Relaxed surfaces of LaThPd6S8 (Pm-3)

Miller indices refer to the conventional cell with roughly a = 6.7 Å. A slab's termination, or an adsorbate's site, needn't be the most stable one. Unless it was free, the lattice is the bulk crystal's, which may come from another functional.

A (211) slab with O added as an adsorbate (La3OPd18S24Th3), relaxed in RPBE with the first 30 atoms held:
49
Lattice="9.6688 0 0 0 11.8418 0 0 0 24.0557" pbc="T T F"
S 2.445 5.051 6.719
S 7.323 10.914 6.706
Pd 8.617 0.844 7.606
Pd 1.116 6.812 7.633
S 9.619 8.873 7.865
S 0.088 2.929 7.959
S 4.908 3.075 7.959
S 4.79 8.833 7.952
Pd 7.245 8.912 8.017
La 5.075 0.019 8.08
Pd 2.468 3.057 8.064
Th 4.573 5.925 8.237
Pd 0.973 10.867 8.634
Pd 8.661 4.911 8.659
S 2.405 0.929 9.232
S 7.189 6.777 9.168
S 7.264 1.115 9.507
S 2.435 6.979 9.577
Pd 6.028 3.013 10.163
Pd 3.708 8.863 10.193
S 4.883 10.857 10.737
Pd 7.297 10.888 10.749
Th 0 1.974 10.778
Pd 2.372 4.902 10.806
S 4.786 4.932 10.819
S 9.649 4.893 10.784
La 0 7.895 10.778
S 0.02 10.896 10.772
Pd 3.641 0.934 11.393
Pd 5.96 6.927 11.362
S 7.153 8.879 12.03
S 2.424 2.857 12.058
S 2.371 8.828 12.156
S 7.311 3.038 12.297
Pd 1.244 10.837 12.828
Pd 8.701 4.914 12.917
Pd 7.323 0.902 13.394
S 0.037 0.967 13.547
S 4.933 1.095 13.49
La 4.621 4.03 13.5
Pd 2.379 6.825 13.484
S 4.817 6.959 13.558
Th 4.58 10.095 13.592
S 0.006 6.891 13.729
Pd 8.502 8.951 13.891
Pd 1.102 3.066 13.96
O 2.844 10.63 14.4
S 7.241 10.747 14.714
S 2.314 4.871 14.863

A (211) slab with CO added as an adsorbate (CLa3OPd18S24Th3), relaxed in RPBE with the first 30 atoms held:
50
Lattice="9.6688 0 0 0 11.8418 0 0 0 24.0557" pbc="T T F"
S 2.445 5.051 6.719
S 7.323 10.914 6.706
Pd 8.617 0.844 7.606
Pd 1.116 6.812 7.633
S 9.619 8.873 7.865
S 0.088 2.929 7.959
S 4.908 3.075 7.959
S 4.79 8.833 7.952
Pd 7.245 8.912 8.017
La 5.075 0.019 8.08
Pd 2.468 3.057 8.064
Th 4.573 5.925 8.237
Pd 0.973 10.867 8.634
Pd 8.661 4.911 8.659
S 2.405 0.929 9.232
S 7.189 6.777 9.168
S 7.264 1.115 9.507
S 2.435 6.979 9.577
Pd 6.028 3.013 10.163
Pd 3.708 8.863 10.193
S 4.883 10.857 10.737
Pd 7.297 10.888 10.749
Th 0 1.974 10.778
Pd 2.372 4.902 10.806
S 4.786 4.932 10.819
S 9.649 4.893 10.784
La 0 7.895 10.778
S 0.02 10.896 10.772
Pd 3.641 0.934 11.393
Pd 5.96 6.927 11.362
S 7.236 8.807 11.978
S 2.367 2.859 12.132
S 7.293 3.014 12.317
S 2.504 8.96 12.381
Pd 8.656 4.961 12.898
Pd 1.04 10.804 12.895
Th 5.105 9.849 13.318
Pd 7.212 0.883 13.501
S 9.611 0.96 13.527
La 4.67 3.917 13.452
S 4.777 0.864 13.582
Pd 2.475 6.852 13.553
S 4.917 6.946 13.614
S 0.079 6.912 13.686
Pd 8.564 8.965 13.925
Pd 1.11 3.055 14.189
S 7.229 10.725 14.84
S 2.536 4.911 14.95
C 0.153 3.193 15.845
O 9.258 3.311 16.838
